Relaxed crystal structures

Cs2MgH4 (I4/mmm), relaxed in r2SCANh:
{"group": "I4/mmm", "cell": {"a": 4.295, "c": 14.843}, "sites": [["Cs", "4e", 0, 0, 0.3536], ["Mg", "2a", 0, 0, 0], ["H", "4c", 0, 0.5, 0], ["H", "4e", 0, 0, 0.1304]]}

Mg2RuH4 (Cmcm), relaxed in r2SCANh:
{"group": "Cmcm", "cell": {"a": 6.956, "b": 8.342, "c": 4.781}, "sites": [["Mg", "8g", 0.2907, 0.3591, 0.25], ["Ru", "4c", 0, 0.1323, 0.25], ["H", "8g", 0.2406, 0.1132, 0.25], ["H", "8f", 0, 0.2786, 0.4841]]}

Sr2PdH4 (Pnma), relaxed in r2SCANh:
{"group": "Pnma", "cell": {"a": 7.601, "b": 5.485, "c": 9.684}, "sites": [["Sr", "4c", 0.6498, 0.25, 0.408], ["Sr", "4c", 0.9896, 0.25, 0.6688], ["Pd", "4c", 0.2399, 0.25, 0.4165], ["H", "4c", 1.0089, 0.25, 0.3987], ["H", "4c", 0.3231, 0.25, 0.5897], ["H", "8d", 0.3254, 0.984, 0.3429]]}

Mg2OsH4 (Cmcm), relaxed in r2SCANh:
{"group": "Cmcm", "cell": {"a": 7.027, "b": 8.369, "c": 4.798}, "sites": [["Mg", "8g", 0.2933, 0.3587, 0.25], ["Os", "4c", 0, 0.134, 0.25], ["H", "8g", 0.2398, 0.1149, 0.25], ["H", "8f", 0, 0.2808, 0.4849]]}

Ca2RuH4 (Cmcm), relaxed in r2SCANh:
{"group": "Cmcm", "cell": {"a": 7.462, "b": 9.572, "c": 5.132}, "sites": [["Ca", "8g", 0.2773, 0.3634, 0.25], ["Ru", "4c", 0, 0.123, 0.25], ["H", "8g", 0.231, 0.1133, 0.25], ["H", "8f", 0, 0.2519, 0.4815]]}

Sr2RuH4 (Cmcm), relaxed in r2SCANh:
{"group": "Cmcm", "cell": {"a": 7.872, "b": 10.226, "c": 5.412}, "sites": [["Sr", "8g", 0.2751, 0.3648, 0.25], ["Ru", "4c", 0, 0.1229, 0.25], ["H", "8g", 0.2209, 0.1147, 0.25], ["H", "8f", 0, 0.2436, 0.4721]]}

Ba2PdH4 (Pnma), relaxed in r2SCANh:
{"group": "Pnma", "cell": {"a": 8.042, "b": 5.771, "c": 10.173}, "sites": [["Ba", "4c", 0.646, 0.25, 0.4033], ["Ba", "4c", 0.9867, 0.25, 0.6668], ["Pd", "4c", 0.2411, 0.25, 0.4195], ["H", "4c", 0.0233, 0.25, 0.3891], ["H", "4c", 0.3282, 0.25, 0.5807], ["H", "8d", 0.3216, 0.9951, 0.3436]]}

Ca2RuH4 (I4/mmm), relaxed in r2SCANh:
{"group": "I4/mmm", "cell": {"a": 9.989, "c": 7.226}, "sites": [["Ca", "4e", 0, 0, 0.2171], ["Ca", "4d", 0, 0.5, 0.25], ["Ca", "8f", 0.25, 0.25, 0.25], ["Ru", "8i", 0.2431, 0, 0], ["H", "16n", 0, 0.2392, 0.2393], ["H", "16l", 0.3601, 0.1248, 0]]}

Ca2RuH4 (I4/mmm), relaxed in r2SCANh:
{"group": "I4/mmm", "cell": {"a": 5.082, "c": 6.837}, "sites": [["Ca", "4d", 0, 0.5, 0.25], ["Ru", "2a", 0, 0, 0], ["H", "8h", 0.239, 0.239, 0]]}

Ca2RuH4 (P42/mnm), relaxed in r2SCANh:
{"group": "P4_2/mnm", "cell": {"a": 4.939, "c": 7.202}, "sites": [["Ca", "4d", 0, 0.5, 0.25], ["Ru", "2a", 0, 0, 0], ["H", "4e", 0, 0, 0.2381], ["H", "4f", 0.2455, 0.2455, 0]]}

Sr2RuH4 (I4/mmm), relaxed in r2SCANh:
{"group": "I4/mmm", "cell": {"a": 5.354, "c": 7.295}, "sites": [["Sr", "4d", 0, 0.5, 0.25], ["Ru", "2a", 0, 0, 0], ["H", "8h", 0.2286, 0.2286, 0]]}

Ba2RuH4 (P42/mnm), relaxed in r2SCANh:
{"group": "P4_2/mnm", "cell": {"a": 5.548, "c": 7.896}, "sites": [["Ba", "4d", 0, 0.5, 0.25], ["Ru", "2a", 0, 0, 0], ["H", "4e", 0, 0, 0.2202], ["H", "4f", 0.2215, 0.2215, 0]]}

Ba2RuH4 (I4/mmm), relaxed in r2SCAN:
{"group": "I4/mmm", "cell": {"a": 5.623, "c": 7.795}, "sites": [["Ba", "4d", 0, 0.5, 0.25], ["Ru", "2a", 0, 0, 0], ["H", "8h", 0.2189, 0.2189, 0]]}
